Relaxed surfaces of Ti2Ni2In (P42/mnm)

Miller indices refer to the conventional cell with roughly a = 6.9 Å, c = 6.2 Å. A slab's termination, or an adsorbate's site, needn't be the most stable one. Unless it was free, the lattice is the bulk crystal's, which may come from another functional.

A (100) slab with N added as an adsorbate (In8NNi16Ti16), relaxed in r2SCAN with the first 30 atoms held:
41
Lattice="6.2017 0 0 0 6.8904 0 0 0 27.4615" pbc="T T F"
Ti 3.101 1.039 6.261
Ni 1.593 6.038 6.521
Ni 4.609 6.038 6.521
Ti 0 1.056 6.588
In 1.542 3.47 7.164
In 4.66 3.47 7.164
Ni 1.813 0.893 8.221
Ni 4.389 0.893 8.221
Ti 3.101 5.651 8.518
Ti 0 5.867 8.486
Ti 0 2.228 9.527
Ti 3.101 2.42 9.747
Ni 1.358 4.312 9.847
Ni 4.844 4.312 9.847
In 1.556 0.003 10.784
In 4.646 0.003 10.784
Ni 1.334 2.582 11.62
Ni 4.867 2.582 11.62
Ti 3.101 4.483 11.806
Ti 0 4.669 11.959
Ti 3.101 1.224 13.003
Ti 0 1.037 13.155
Ni 1.766 6.027 13.341
Ni 4.435 6.027 13.341
In 1.545 3.449 14.177
In 4.657 3.449 14.177
Ni 1.743 0.867 15.115
Ni 4.459 0.867 15.115
Ti 0 5.865 15.214
Ti 3.101 5.673 15.435
Ti 6.192 2.251 16.47
Ti 3.101 2.465 16.528
Ni 1.294 4.351 16.744
Ni 4.89 4.372 16.76
In 1.554 0.067 17.69
In 4.638 0.043 17.792
Ni 4.7 2.61 18.446
Ni 1.522 2.51 18.485
Ti 3.05 4.554 18.595
Ti 0.078 4.603 18.843
N 1.626 4.026 19.653

A (100) slab with N added as an adsorbate (In8NNi16Ti16), relaxed in r2SCAN with the first 30 atoms held:
41
Lattice="6.2017 0 0 0 6.8904 0 0 0 27.4615" pbc="T T F"
Ti 3.101 1.039 6.261
Ni 1.593 6.038 6.521
Ni 4.609 6.038 6.521
Ti 0 1.056 6.588
In 1.542 3.47 7.164
In 4.66 3.47 7.164
Ni 1.813 0.893 8.221
Ni 4.389 0.893 8.221
Ti 3.101 5.651 8.518
Ti 0 5.867 8.486
Ti 0 2.228 9.527
Ti 3.101 2.42 9.747
Ni 1.358 4.312 9.847
Ni 4.844 4.312 9.847
In 1.556 0.003 10.784
In 4.646 0.003 10.784
Ni 1.334 2.582 11.62
Ni 4.867 2.582 11.62
Ti 3.101 4.483 11.806
Ti 0 4.669 11.959
Ti 3.101 1.224 13.003
Ti 0 1.037 13.155
Ni 1.766 6.027 13.341
Ni 4.435 6.027 13.341
In 1.545 3.449 14.177
In 4.657 3.449 14.177
Ni 1.743 0.867 15.115
Ni 4.459 0.867 15.115
Ti 0 5.865 15.214
Ti 3.101 5.673 15.435
Ti 0 2.202 16.386
Ti 3.101 2.458 16.536
Ni 1.279 4.346 16.73
Ni 4.923 4.346 16.73
In 1.54 0.024 17.771
In 4.662 0.024 17.771
Ti 3.101 4.557 18.441
Ni 1.242 2.573 18.504
Ni 4.96 2.573 18.503
N 3.101 2.695 18.527
Ti 0 4.633 18.688

A (100) slab with O added as an adsorbate (In8Ni16OTi16), relaxed in r2SCAN with the first 30 atoms held:
41
Lattice="6.2017 0 0 0 6.8904 0 0 0 27.4615" pbc="T T F"
Ti 3.101 1.039 6.261
Ni 1.593 6.038 6.521
Ni 4.609 6.038 6.521
Ti 0 1.056 6.588
In 1.542 3.47 7.164
In 4.66 3.47 7.164
Ni 1.813 0.893 8.221
Ni 4.389 0.893 8.221
Ti 3.101 5.651 8.518
Ti 0 5.867 8.486
Ti 0 2.228 9.527
Ti 3.101 2.42 9.747
Ni 1.358 4.312 9.847
Ni 4.844 4.312 9.847
In 1.556 0.003 10.784
In 4.646 0.003 10.784
Ni 1.334 2.582 11.62
Ni 4.867 2.582 11.62
Ti 3.101 4.483 11.806
Ti 0 4.669 11.959
Ti 3.101 1.224 13.003
Ti 0 1.037 13.155
Ni 1.766 6.027 13.341
Ni 4.435 6.027 13.341
In 1.545 3.449 14.177
In 4.657 3.449 14.177
Ni 1.743 0.867 15.115
Ni 4.459 0.867 15.115
Ti 0 5.865 15.214
Ti 3.101 5.673 15.435
Ti 0.005 2.238 16.466
Ti 3.109 2.455 16.518
Ni 4.903 4.337 16.752
Ni 1.312 4.368 16.757
In 4.647 0.049 17.677
In 1.565 0.021 17.812
Ni 4.716 2.518 18.447
Ni 1.502 2.619 18.449
Ti 3.161 4.506 18.597
Ti 6.126 4.541 18.8
O 4.572 4.109 19.762
